Relaxed structures: P63/mmc Re(0001) on P41212 SiO2(100)

10 cells of Re(0001) on 2 of SiO2(100), with [1-100] along [010]; the film is strained by +4.0% and −0.3% in the plane and −1.1% along its normal. The learned potential PET-MAD placed the film on the substrate, for up to three pairs of terminations. DFT then relaxed up to 6 Å on each side of the interface, with the rest of the substrate held and the rest of the film rigid, and the same atoms of each slab alone.

The interface (O64Re60Si32), relaxed in r2SCAN+rVV10:
156
Lattice="4.9536 0 0 0 13.7105 0 0 0 44.8" pbc="T T F"
O 1.137 3.572 6.79
O 1.137 10.427 6.79
O 3.039 5.474 7.349
O 0.629 6.293 7.269
O 3.039 12.329 7.349
O 0.629 13.148 7.269
Si 1.492 4.84 7.552
Si 4.087 6.593 7.594
Si 1.492 11.696 7.552
Si 4.087 13.448 7.594
O 3.666 1.179 8.06
O 3.666 8.034 8.06
O 1.343 4.765 9.21
O 1.343 11.62 9.21
Si 3.437 1.758 9.585
Si 3.437 8.613 9.585
O 1.906 2.177 9.782
O 1.906 9.032 9.782
O 4.392 3.012 9.869
O 4.392 9.867 9.869
Si 0.978 3.47 10.092
Si 0.978 10.325 10.092
O 3.796 0.462 10.494
O 3.796 7.317 10.494
O 1.174 3.877 11.641
O 1.174 10.733 11.641
Si 3.989 0 12.037
Si 3.989 6.855 12.037
O 0.569 6.405 12.247
O 0.569 13.261 12.247
O 3.046 5.591 12.375
O 3.046 12.447 12.375
Si 1.513 5.141 12.585
Si 1.513 11.997 12.585
O 3.651 1.264 12.98
O 3.651 8.119 12.98
O 1.302 4.691 14.118
O 1.302 11.547 14.118
Si 3.441 1.714 14.514
Si 3.441 8.569 14.514
O 1.908 2.164 14.724
O 1.908 9.019 14.724
O 4.385 2.978 14.852
O 4.385 9.833 14.852
Si 0.964 3.428 15.062
Si 0.964 10.283 15.062
O 3.779 0.45 15.457
O 3.779 7.305 15.457
O 1.174 3.877 16.595
O 1.174 10.733 16.595
Si 3.989 0 16.99
Si 3.989 6.855 16.99
O 0.569 6.405 17.2
O 0.569 13.261 17.2
O 3.046 5.591 17.328
O 3.046 12.447 17.328
Si 1.513 5.141 17.539
Si 1.513 11.997 17.539
O 3.651 1.264 17.934
O 3.651 8.119 17.934
O 1.302 4.691 19.072
O 1.302 11.547 19.072
Si 3.441 1.714 19.467
Si 3.441 8.569 19.467
O 1.908 2.164 19.677
O 1.908 9.019 19.677
O 4.385 2.978 19.805
O 4.385 9.833 19.805
Si 0.964 3.428 20.015
Si 0.964 10.283 20.015
O 3.825 0.421 20.342
O 3.764 7.316 20.455
O 1.153 3.936 21.518
O 1.195 10.725 21.559
Si 4.093 13.674 21.858
Si 3.842 6.956 22.037
O 0.693 13.279 22.044
O 3.169 12.387 22.167
O 2.825 5.775 22.442
O 0.346 6.367 22.404
Si 1.623 12.017 22.433
Si 1.361 5.121 22.585
O 3.729 1.23 22.799
O 3.53 8.361 22.817
O 1.214 4.347 23.992
O 1.476 11.694 24.013
Si 3.528 1.331 24.4
Si 3.491 8.829 24.369
O 4.372 10.205 24.637
O 1.959 1.75 24.681
O 1.936 9.227 24.811
O 4.451 2.589 24.953
Si 1.094 3.143 25.081
Si 0.979 10.589 25.083
O 3.948 13.658 25.086
O 4.059 7.618 25.234
Re 1.765 12.148 27.142
Re 4.217 13.476 27.083
Re 1.778 1.142 27.23
Re 4.25 2.534 27.248
Re 4.263 7.897 27.218
Re 1.818 9.265 27.22
Re 4.207 10.689 27.162
Re 1.797 3.928 27.256
Re 4.247 5.223 27.308
Re 1.78 6.565 27.329
Re 0.921 10.719 29.222
Re 3.421 12.085 29.24
Re 3.427 1.087 29.273
Re 0.938 2.476 29.294
Re 3.424 9.344 29.294
Re 0.934 13.443 29.265
Re 3.422 3.836 29.367
Re 0.915 5.233 29.367
Re 3.424 6.615 29.356
Re 0.943 7.997 29.353
Re 1.779 1.107 31.577
Re 4.265 2.467 31.588
Re 1.799 3.852 31.602
Re 4.267 5.235 31.609
Re 1.796 6.609 31.603
Re 4.269 7.986 31.585
Re 1.791 9.367 31.574
Re 4.268 10.725 31.569
Re 1.79 12.076 31.559
Re 4.264 13.455 31.563
Re 3.399 1.116 33.716
Re 0.922 2.487 33.716
Re 3.399 3.858 33.716
Re 0.922 5.229 33.716
Re 3.399 6.6 33.716
Re 0.922 7.971 33.716
Re 3.399 9.342 33.716
Re 0.922 10.713 33.716
Re 3.399 12.084 33.716
Re 0.922 13.455 33.716
Re 1.768 1.119 35.961
Re 4.245 2.49 35.961
Re 1.768 3.861 35.961
Re 4.245 5.232 35.961
Re 1.768 6.603 35.961
Re 4.245 7.974 35.961
Re 1.768 9.345 35.961
Re 4.245 10.716 35.961
Re 1.768 12.087 35.961
Re 4.245 13.458 35.961
Re 3.397 1.12 38.036
Re 0.92 2.491 38.036
Re 3.397 3.863 38.036
Re 0.92 5.234 38.036
Re 3.397 6.605 38.036
Re 0.92 7.976 38.036
Re 3.397 9.347 38.036
Re 0.92 10.718 38.036
Re 3.397 12.089 38.036
Re 0.92 13.46 38.036

The strained slab of P63/mmc Re(0001) alone (Re60), relaxed in r2SCAN+rVV10:
60
Lattice="4.9536 0 0 0 13.7105 0 0 0 24" pbc="T T F"
Re 1.818 1.144 6.615
Re 4.295 2.515 6.616
Re 1.818 3.886 6.615
Re 4.295 5.257 6.616
Re 1.818 6.628 6.616
Re 4.295 7.999 6.616
Re 1.818 9.37 6.616
Re 4.295 10.741 6.615
Re 1.818 12.112 6.616
Re 4.295 13.483 6.616
Re 3.448 1.143 8.672
Re 0.971 2.514 8.672
Re 3.448 3.885 8.672
Re 0.971 5.256 8.672
Re 3.448 6.627 8.672
Re 0.971 7.998 8.672
Re 3.448 9.37 8.672
Re 0.971 10.741 8.672
Re 3.448 12.112 8.672
Re 0.971 13.483 8.672
Re 1.83 1.142 10.957
Re 4.306 2.513 10.957
Re 1.829 3.884 10.957
Re 4.306 5.255 10.957
Re 1.829 6.626 10.957
Re 4.306 7.997 10.957
Re 1.829 9.368 10.957
Re 4.306 10.739 10.957
Re 1.829 12.111 10.957
Re 4.306 13.482 10.957
Re 3.447 1.142 13.086
Re 0.97 2.513 13.086
Re 3.447 3.884 13.086
Re 0.97 5.255 13.086
Re 3.447 6.626 13.086
Re 0.97 7.997 13.086
Re 3.447 9.368 13.086
Re 0.97 10.739 13.086
Re 3.447 12.11 13.086
Re 0.97 13.481 13.086
Re 1.816 1.144 15.33
Re 4.293 2.515 15.33
Re 1.816 3.886 15.33
Re 4.293 5.258 15.33
Re 1.816 6.629 15.33
Re 4.293 8 15.33
Re 1.816 9.371 15.33
Re 4.293 10.742 15.33
Re 1.816 12.113 15.33
Re 4.293 13.484 15.33
Re 3.445 1.146 17.405
Re 0.968 2.517 17.405
Re 3.445 3.888 17.405
Re 0.968 5.259 17.405
Re 3.445 6.63 17.405
Re 0.968 8.002 17.405
Re 3.445 9.373 17.405
Re 0.968 10.744 17.405
Re 3.445 12.115 17.405
Re 0.968 13.486 17.405

The interface (O64Re60Si32), relaxed in r2SCAN+rVV10:
156
Lattice="4.9536 0 0 0 13.7105 0 0 0 46.08" pbc="T T F"
O 3.676 0.324 6.76
O 3.676 7.179 6.76
Si 3.956 0.175 8.237
Si 3.956 7.031 8.237
O 0.573 6.581 8.706
O 0.573 13.436 8.706
O 3.128 5.717 9.019
O 3.128 12.572 9.019
O 3.649 1.395 9.307
Si 1.604 5.606 9.311
O 3.649 8.251 9.307
Si 1.604 12.461 9.311
O 1.16 4.533 10.36
O 1.16 11.389 10.36
Si 3.381 1.703 10.845
Si 3.381 8.559 10.845
O 1.815 2.079 11.079
O 1.815 8.934 11.079
O 4.274 2.967 11.325
O 4.274 9.822 11.325
Si 0.876 3.332 11.436
Si 0.876 10.187 11.436
O 3.744 0.414 11.759
O 3.744 7.269 11.759
O 1.174 3.877 12.91
O 1.174 10.733 12.91
Si 3.989 0 13.305
Si 3.989 6.855 13.305
O 0.569 6.405 13.515
O 0.569 13.261 13.515
O 3.046 5.591 13.643
O 3.046 12.447 13.643
Si 1.513 5.141 13.853
Si 1.513 11.997 13.853
O 3.651 1.264 14.249
O 3.651 8.119 14.249
O 1.302 4.691 15.387
O 1.302 11.547 15.387
Si 3.441 1.714 15.782
Si 3.441 8.569 15.782
O 1.908 2.164 15.992
O 1.908 9.019 15.992
O 4.385 2.978 16.12
O 4.385 9.833 16.12
Si 0.964 3.428 16.33
Si 0.964 10.283 16.33
O 3.779 0.45 16.726
O 3.779 7.305 16.726
O 1.174 3.877 17.863
O 1.174 10.733 17.863
Si 3.989 0 18.259
Si 3.989 6.855 18.259
O 0.569 6.405 18.469
O 0.569 13.261 18.469
O 3.046 5.591 18.597
O 3.046 12.447 18.597
Si 1.513 5.141 18.807
Si 1.513 11.997 18.807
O 3.651 1.264 19.202
O 3.651 8.119 19.202
O 1.302 4.691 20.34
O 1.302 11.547 20.34
Si 3.441 1.714 20.736
Si 3.441 8.569 20.736
O 1.908 2.164 20.946
O 1.908 9.019 20.946
O 4.385 2.978 21.074
O 4.385 9.833 21.074
Si 0.964 3.428 21.284
Si 0.964 10.283 21.284
O 3.797 7.45 21.807
O 3.801 0.589 21.854
O 1.228 3.801 22.818
O 1.192 10.745 22.798
O 0.916 6.4 22.88
O 3.389 5.259 22.963
Si 4.277 6.619 23.092
Si 4.041 0.041 23.372
Si 1.844 5.176 23.39
O 3.118 12.427 23.509
O 0.635 13.271 23.497
Si 1.591 11.998 23.735
O 3.713 1.047 24.584
O 3.946 7.148 24.566
O 1.641 5.09 24.986
O 1.444 11.365 25.222
O 4.495 3.381 25.337
O 4.498 9.482 25.344
O 2.099 8.691 25.479
Si 1.023 3.82 25.74
Si 1.049 9.88 25.69
O 2.038 2.579 25.788
Si 3.629 2.054 25.905
Si 3.639 8.129 25.854
O 0.917 4.47 27.283
O 0.969 10.08 27.346
Re 4.073 7.306 28.345
Re 4.135 1.698 28.393
Re 4.153 4.514 28.522
Re 1.752 5.945 28.511
Re 1.736 8.557 28.537
Re 4.167 10.052 28.544
Re 1.663 0.384 28.555
Re 1.765 3.035 28.561
Re 1.794 11.475 28.597
Re 4.166 12.784 28.573
Re 3.333 0.415 30.61
Re 0.825 1.777 30.592
Re 3.356 3.129 30.591
Re 0.856 4.521 30.586
Re 3.353 5.888 30.571
Re 0.816 7.249 30.551
Re 3.344 8.614 30.567
Re 0.845 9.999 30.612
Re 0.834 12.753 30.638
Re 3.335 11.365 30.675
Re 1.725 0.414 32.888
Re 4.197 1.783 32.904
Re 1.712 3.16 32.87
Re 4.181 4.519 32.861
Re 1.71 5.895 32.864
Re 4.186 7.256 32.901
Re 1.714 8.621 32.863
Re 4.194 9.985 32.879
Re 1.718 11.376 32.884
Re 4.191 12.74 32.901
Re 3.322 0.405 35.011
Re 0.845 1.776 35.011
Re 3.322 3.147 35.011
Re 0.845 4.518 35.011
Re 3.322 5.889 35.011
Re 0.845 7.26 35.011
Re 3.322 8.631 35.011
Re 0.845 10.002 35.011
Re 3.322 11.373 35.011
Re 0.845 12.744 35.011
Re 1.691 0.407 37.255
Re 4.168 1.778 37.255
Re 1.691 3.15 37.255
Re 4.168 4.521 37.255
Re 1.691 5.892 37.255
Re 4.168 7.263 37.255
Re 1.691 8.634 37.255
Re 4.168 10.005 37.255
Re 1.691 11.376 37.255
Re 4.168 12.747 37.255
Re 3.32 0.409 39.331
Re 0.843 1.78 39.331
Re 3.32 3.151 39.331
Re 0.843 4.522 39.331
Re 3.32 5.893 39.331
Re 0.843 7.264 39.331
Re 3.32 8.636 39.331
Re 0.843 10.007 39.331
Re 3.32 11.378 39.331
Re 0.843 12.749 39.331
